Relaxed structures: Li2O

Films of Li2O with (010) faces were cut to different thicknesses. Each has the bulk's composition, and bare surfaces. The in-plane lattice was held at the bulk's, and all atoms relaxed.

Li2O (Pnma), relaxed in optB88-vdW (CP2K):
{"group": "Pnma", "cell": {"a": 5.125, "b": 3.132, "c": 5.897}, "sites": [["Li", "4c", 0.0115, 0.25, 0.8415], ["Li", "4c", 0.1411, 0.25, 0.4197], ["O", "4c", 0.2464, 0.75, 0.5998]]}

The (010) surface of Li2O (Pnma), 4.6 Å film, relaxed in HSE06 (our DFT code):
18
Lattice="5.8121 0 0 0 5.0442 0 0 0 16.092" pbc="T T F"
Li 1.923 0.393 5.979
Li 0.983 2.916 5.979
O 0.53 1.311 6.539
O 2.376 3.833 6.539
Li 4.848 0.319 6.851
Li 3.871 2.842 6.851
O 3.673 1.353 8.046
Li 1.978 2.147 8.046
Li 5.544 2.074 8.046
O 5.045 3.876 8.046
Li 3.175 4.596 8.046
Li 0.928 4.669 8.046
Li 4.848 0.319 9.241
Li 3.871 2.842 9.241
O 0.53 1.311 9.553
O 2.376 3.833 9.553
Li 1.923 0.393 10.112
Li 0.983 2.916 10.112

The (010) surface of Li2O (Pnma), 4.6 Å film, relaxed in PBEsol (our DFT code):
18
Lattice="5.8256 0 0 0 5.0615 0 0 0 16.092" pbc="T T F"
Li 1.943 0.406 5.978
Li 0.97 2.937 5.978
O 0.533 1.315 6.543
O 2.38 3.846 6.543
Li 4.859 0.311 6.837
Li 3.88 2.842 6.837
O 3.683 1.353 8.046
Li 5.555 2.076 8.046
Li 1.982 2.162 8.046
O 5.055 3.884 8.046
Li 3.184 4.606 8.046
Li 0.931 4.692 8.046
Li 4.859 0.311 9.255
Li 3.88 2.842 9.255
O 0.533 1.315 9.549
O 2.38 3.846 9.549
Li 1.943 0.406 10.114
Li 0.97 2.937 10.114

The (010) surface of Li2O (Pnma), 4.6 Å film, relaxed in r2SCAN (our DFT code):
18
Lattice="5.8131 0 0 0 5.0546 0 0 0 16.092" pbc="T T F"
Li 1.942 0.406 5.978
Li 0.964 2.934 5.978
O 0.53 1.312 6.545
O 2.376 3.839 6.545
Li 4.844 0.309 6.839
Li 3.876 2.836 6.839
O 3.669 1.349 8.046
Li 5.538 2.069 8.046
Li 1.976 2.171 8.046
O 5.051 3.876 8.046
Li 3.181 4.596 8.046
Li 0.931 4.698 8.046
Li 4.844 0.309 9.253
Li 3.876 2.836 9.253
O 0.53 1.312 9.547
O 2.376 3.839 9.547
Li 1.942 0.406 10.114
Li 0.964 2.934 10.114

The (010) surface of Li2O (Pnma), 4.6 Å film, relaxed in optB88-vdW (CP2K):
18
Lattice="5.8985 0 0 0 5.1254 0 0 0 16.092" pbc="T T F"
Li 1.954 0.418 5.904
Li 0.996 2.981 5.904
O 0.546 1.355 6.516
O 2.403 3.918 6.516
Li 4.935 0.319 6.795
Li 3.913 2.882 6.795
O 3.734 1.377 8.046
Li 1.981 2.1 8.046
Li 5.615 2.116 8.046
O 5.114 3.94 8.046
Li 0.969 4.663 8.046
Li 3.232 4.679 8.046
Li 4.935 0.319 9.296
Li 3.913 2.882 9.296
O 0.546 1.355 9.575
O 2.403 3.918 9.575
Li 1.954 0.418 10.188
Li 0.996 2.981 10.188

The (010) surface of Li2O (Pnma), 6.2 Å film, relaxed in HSE06 (our DFT code):
24
Lattice="5.8121 0 0 0 5.0442 0 0 0 17.6379" pbc="T T F"
Li 2.22 0.304 6.223
Li 0.686 2.826 6.223
O 0.616 1.067 6.691
O 2.29 3.589 6.691
Li 4.878 0.101 6.817
Li 3.84 2.623 6.817
Li 1.93 2.041 7.749
Li 0.976 4.563 7.749
O 3.529 1.049 7.793
O 5.189 3.571 7.793
Li 5.406 1.749 8.12
Li 3.312 4.271 8.12
Li 2.5 0.773 9.518
Li 0.406 3.296 9.518
O 0.623 1.474 9.845
O 2.283 3.996 9.845
Li 4.836 0.481 9.889
Li 3.882 3.003 9.889
Li 1.972 2.421 10.821
Li 0.934 4.943 10.821
O 3.522 1.455 10.947
O 5.196 3.977 10.947
Li 5.126 2.218 11.415
Li 3.592 4.74 11.415

The (010) surface of Li2O (Pnma), 6.2 Å film, relaxed in PBEsol (our DFT code):
24
Lattice="5.8256 0 0 0 5.0615 0 0 0 17.6379" pbc="T T F"
Li 2.221 0.33 6.217
Li 0.692 2.861 6.217
O 0.614 1.093 6.694
O 2.299 3.624 6.694
Li 4.888 0.11 6.8
Li 3.85 2.641 6.8
O 3.54 1.068 7.805
Li 1.932 2.081 7.783
O 5.199 3.599 7.805
Li 0.981 4.612 7.783
Li 5.415 1.764 8.119
Li 3.324 4.294 8.119
Li 2.502 0.767 9.519
Li 0.411 3.298 9.519
O 0.627 1.463 9.833
O 2.286 3.993 9.833
Li 4.845 0.449 9.855
Li 3.893 2.98 9.855
Li 1.975 2.421 10.838
Li 0.937 4.952 10.838
O 3.527 1.438 10.944
O 5.212 3.968 10.944
Li 5.133 2.201 11.421
Li 3.605 4.731 11.421

The (010) surface of Li2O (Pnma), 6.2 Å film, relaxed in r2SCAN (our DFT code):
24
Lattice="5.8131 0 0 0 5.0546 0 0 0 17.6379" pbc="T T F"
Li 2.216 0.319 6.21
Li 0.69 2.846 6.21
O 0.612 1.082 6.692
O 2.295 3.61 6.692
Li 4.875 0.104 6.809
Li 3.845 2.632 6.809
O 3.531 1.061 7.809
Li 1.924 2.066 7.771
O 5.189 3.589 7.809
Li 0.982 4.593 7.771
Li 5.403 1.757 8.12
Li 3.316 4.284 8.12
Li 2.497 0.771 9.517
Li 0.41 3.298 9.517
O 0.624 1.466 9.828
O 2.282 3.993 9.828
Li 4.831 0.461 9.867
Li 3.889 2.989 9.867
Li 1.969 2.423 10.829
Li 0.938 4.95 10.829
O 3.518 1.445 10.946
O 5.201 3.972 10.946
Li 5.123 2.208 11.428
Li 3.597 4.736 11.428

The (010) surface of Li2O (Pnma), 6.2 Å film, relaxed in optB88-vdW (CP2K):
24
Lattice="5.8985 0 0 0 5.1254 0 0 0 17.6379" pbc="T T F"
Li 2.219 0.314 6.119
Li 0.73 2.877 6.119
O 0.615 1.1 6.654
O 2.334 3.663 6.654
Li 4.945 0.101 6.752
Li 3.903 2.664 6.752
O 3.591 1.087 7.809
Li 1.957 2.105 7.786
O 5.257 3.65 7.809
Li 0.992 4.667 7.786
Li 5.481 1.792 8.101
Li 3.367 4.355 8.101
Li 2.531 0.77 9.537
Li 0.418 3.333 9.537
O 0.641 1.476 9.828
O 2.308 4.038 9.828
Li 4.906 0.458 9.852
Li 3.941 3.021 9.852
Li 1.995 2.462 10.886
Li 0.954 5.025 10.886
O 3.565 1.463 10.984
O 5.283 4.025 10.984
Li 5.168 2.249 11.519
Li 3.679 4.811 11.519

The (010) surface of Li2O (Pnma), 7.7 Å film, relaxed in HSE06 (our DFT code):
30
Lattice="5.8121 0 0 0 5.0442 0 0 0 19.1839" pbc="T T F"
Li 2.008 0.406 6.08
Li 0.898 2.929 6.08
O 0.5 1.248 6.571
O 2.406 3.77 6.571
Li 4.815 0.226 6.856
Li 3.903 2.748 6.856
O 3.568 1.274 8.038
Li 1.976 2.358 7.989
O 5.15 3.796 8.038
Li 0.93 4.88 7.989
Li 5.455 1.918 8.08
Li 3.263 4.44 8.08
Li 4.878 0.186 9.592
Li 2.432 0.78 9.592
O 0.629 1.361 9.592
Li 3.84 2.708 9.592
Li 0.475 3.302 9.592
O 2.277 3.883 9.592
O 3.568 1.274 11.146
Li 5.455 1.918 11.104
O 5.15 3.796 11.146
Li 3.263 4.44 11.104
Li 1.976 2.358 11.195
Li 0.93 4.88 11.195
Li 4.815 0.226 12.327
Li 3.903 2.748 12.327
O 0.5 1.248 12.613
O 2.406 3.77 12.613
Li 2.008 0.406 13.104
Li 0.898 2.929 13.104

The (010) surface of Li2O (Pnma), 7.7 Å film, relaxed in PBEsol (our DFT code):
30
Lattice="5.8256 0 0 0 5.0615 0 0 0 19.1839" pbc="T T F"
Li 2.031 0.424 6.074
Li 0.882 2.955 6.074
O 0.508 1.258 6.572
O 2.405 3.789 6.572
Li 4.83 0.223 6.835
Li 3.909 2.754 6.835
O 3.576 1.275 8.03
Li 1.97 2.356 7.979
O 5.162 3.806 8.03
Li 0.943 4.887 7.979
Li 5.464 1.92 8.079
Li 3.274 4.451 8.079
Li 4.894 0.185 9.592
Li 2.436 0.782 9.592
O 0.632 1.368 9.592
Li 3.845 2.716 9.592
Li 0.477 3.313 9.592
O 2.281 3.899 9.592
Li 5.464 1.92 11.105
Li 3.274 4.451 11.105
O 3.576 1.275 11.154
Li 1.97 2.356 11.205
O 5.162 3.806 11.154
Li 0.943 4.887 11.205
Li 4.83 0.223 12.349
Li 3.909 2.754 12.349
O 0.508 1.258 12.612
O 2.405 3.789 12.612
Li 2.031 0.424 13.11
Li 0.882 2.955 13.11

The (010) surface of Li2O (Pnma), 7.7 Å film, relaxed in r2SCAN (our DFT code):
30
Lattice="5.8131 0 0 0 5.0546 0 0 0 19.1839" pbc="T T F"
Li 2.028 0.424 6.072
Li 0.879 2.952 6.072
O 0.507 1.257 6.576
O 2.4 3.784 6.576
Li 4.816 0.225 6.843
Li 3.903 2.752 6.843
O 3.566 1.274 8.033
Li 1.962 2.352 7.976
O 5.154 3.801 8.033
Li 0.945 4.879 7.976
Li 5.45 1.918 8.082
Li 3.27 4.445 8.082
Li 4.887 0.179 9.592
Li 2.428 0.78 9.592
O 0.628 1.367 9.592
Li 3.832 2.706 9.592
Li 0.478 3.307 9.592
O 2.279 3.895 9.592
Li 5.45 1.918 11.102
Li 3.27 4.445 11.102
O 3.566 1.274 11.151
Li 1.962 2.352 11.208
O 5.154 3.801 11.151
Li 0.945 4.879 11.208
Li 4.816 0.225 12.34
Li 3.903 2.752 12.34
O 0.507 1.257 12.608
O 2.4 3.784 12.608
Li 2.028 0.424 13.112
Li 0.879 2.952 13.112

The (010) surface of Li2O (Pnma), 7.7 Å film, relaxed in optB88-vdW (CP2K):
30
Lattice="5.8985 0 0 0 5.1254 0 0 0 19.1839" pbc="T T F"
Li 2.043 0.421 5.974
Li 0.906 2.984 5.974
O 0.515 1.278 6.525
O 2.434 3.841 6.525
Li 4.888 0.223 6.769
Li 3.959 2.786 6.769
Li 1.994 2.372 7.94
Li 0.955 4.935 7.94
O 3.625 1.296 8.008
O 5.223 3.859 8.008
Li 5.529 1.953 8.057
Li 3.318 4.516 8.057
Li 4.962 0.191 9.592
Li 2.453 0.795 9.592
O 0.636 1.392 9.592
Li 3.886 2.753 9.592
Li 0.496 3.357 9.592
O 2.313 3.955 9.592
Li 5.529 1.953 11.127
Li 3.318 4.516 11.127
O 3.625 1.296 11.175
Li 1.994 2.372 11.244
O 5.223 3.859 11.175
Li 0.955 4.935 11.244
Li 4.888 0.223 12.415
Li 3.959 2.786 12.415
O 0.515 1.278 12.659
O 2.434 3.841 12.659
Li 2.043 0.421 13.21
Li 0.906 2.984 13.21

The (010) surface of Li2O (Pnma), 9.3 Å film, relaxed in HSE06 (our DFT code):
36
Lattice="5.8121 0 0 0 5.0442 0 0 0 20.7299" pbc="T T F"
Li 2.094 0.338 6.132
Li 0.812 2.86 6.132
O 0.555 1.142 6.619
O 2.351 3.664 6.619
Li 4.842 0.141 6.856
Li 3.876 2.663 6.856
Li 1.94 2.169 7.893
Li 0.966 4.691 7.893
O 3.551 1.15 7.964
O 5.167 3.672 7.964
Li 5.444 1.797 8.102
Li 3.274 4.319 8.102
Li 4.897 0.074 9.617
Li 2.421 0.69 9.584
Li 3.822 2.596 9.617
Li 0.486 3.212 9.584
O 0.598 1.285 9.655
O 2.308 3.807 9.655
O 3.505 1.237 11.075
Li 5.327 1.833 11.145
Li 1.991 2.448 11.113
O 5.214 3.76 11.075
Li 3.392 4.355 11.145
Li 0.915 4.97 11.113
Li 2.538 0.725 12.628
Li 0.368 3.247 12.628
Li 4.846 0.353 12.837
O 0.645 1.372 12.766
Li 3.872 2.875 12.837
O 2.261 3.894 12.766
Li 1.936 2.381 13.874
Li 0.97 4.903 13.874
O 3.461 1.38 14.111
O 5.257 3.902 14.111
Li 5 2.184 14.598
Li 3.718 4.706 14.598

The (010) surface of Li2O (Pnma), 9.3 Å film, relaxed in PBEsol (our DFT code):
36
Lattice="5.8256 0 0 0 5.0615 0 0 0 20.7299" pbc="T T F"
Li 2.098 0.356 6.121
Li 0.815 2.887 6.121
O 0.551 1.16 6.615
O 2.362 3.691 6.615
Li 4.849 0.144 6.833
Li 3.889 2.674 6.833
Li 1.947 2.202 7.907
Li 0.966 4.733 7.907
O 3.562 1.163 7.967
O 5.176 3.694 7.967
Li 5.455 1.81 8.097
Li 3.283 4.341 8.097
Li 4.902 0.082 9.61
Li 2.43 0.698 9.584
Li 3.836 2.612 9.61
Li 0.483 3.229 9.584
O 0.604 1.292 9.651
O 2.308 3.822 9.651
O 3.517 1.239 11.079
Li 5.343 1.833 11.146
Li 1.989 2.449 11.12
O 5.221 3.77 11.079
Li 3.396 4.363 11.146
Li 0.924 4.98 11.12
Li 2.542 0.721 12.633
Li 0.371 3.251 12.633
Li 4.86 0.329 12.823
O 0.65 1.368 12.763
Li 3.879 2.86 12.823
O 2.263 3.898 12.763
Li 1.936 2.387 13.897
Li 0.977 4.918 13.897
O 3.463 1.37 14.115
O 5.275 3.901 14.115
Li 5.011 2.174 14.609
Li 3.728 4.705 14.609

The (010) surface of Li2O (Pnma), 9.3 Å film, relaxed in r2SCAN (our DFT code):
36
Lattice="5.8131 0 0 0 5.0546 0 0 0 20.7299" pbc="T T F"
Li 2.097 0.349 6.119
Li 0.81 2.877 6.119
O 0.549 1.152 6.617
O 2.357 3.679 6.617
Li 4.837 0.138 6.841
Li 3.883 2.665 6.841
Li 1.938 2.188 7.901
Li 0.969 4.715 7.901
O 3.551 1.155 7.969
O 5.168 3.683 7.969
Li 5.44 1.802 8.099
Li 3.279 4.329 8.099
Li 4.891 0.078 9.616
Li 2.424 0.694 9.583
Li 3.828 2.605 9.616
Li 0.482 3.221 9.583
O 0.6 1.29 9.651
O 2.307 3.817 9.651
O 3.506 1.237 11.079
Li 5.331 1.833 11.147
Li 1.985 2.45 11.114
O 5.213 3.765 11.079
Li 3.389 4.361 11.147
Li 0.922 4.977 11.114
Li 2.534 0.726 12.631
Li 0.373 3.253 12.631
Li 4.844 0.34 12.829
O 0.645 1.372 12.761
Li 3.876 2.867 12.829
O 2.262 3.899 12.761
Li 1.93 2.39 13.889
Li 0.976 4.917 13.889
O 3.456 1.376 14.113
O 5.264 3.903 14.113
Li 5.004 2.178 14.611
Li 3.716 4.705 14.611

The (010) surface of Li2O (Pnma), 9.3 Å film, relaxed in optB88-vdW (CP2K):
36
Lattice="5.8985 0 0 0 5.1254 0 0 0 20.7299" pbc="T T F"
Li 2.112 0.354 6.007
Li 0.838 2.917 6.007
O 0.563 1.182 6.557
O 2.386 3.744 6.557
Li 4.908 0.15 6.755
Li 3.939 2.713 6.755
O 3.613 1.188 7.93
Li 1.969 2.213 7.858
O 5.235 3.751 7.93
Li 0.98 4.775 7.858
Li 5.523 1.845 8.062
Li 3.325 4.408 8.062
Li 4.98 0.068 9.575
Li 2.441 0.704 9.585
O 0.603 1.306 9.637
Li 3.868 2.63 9.575
Li 0.508 3.266 9.585
O 2.347 3.869 9.637
O 3.552 1.256 11.093
Li 5.39 1.859 11.145
O 5.296 3.819 11.093
Li 3.457 4.422 11.145
Li 2.031 2.495 11.155
Li 0.919 5.058 11.155
Li 2.574 0.718 12.668
Li 0.375 3.28 12.668
O 0.663 1.375 12.8
O 2.286 3.937 12.8
Li 4.919 0.35 12.872
Li 3.929 2.913 12.872
Li 1.959 2.412 13.975
Li 0.99 4.975 13.975
O 3.512 1.381 14.172
O 5.336 3.944 14.172
Li 5.061 2.209 14.723
Li 3.787 4.772 14.723
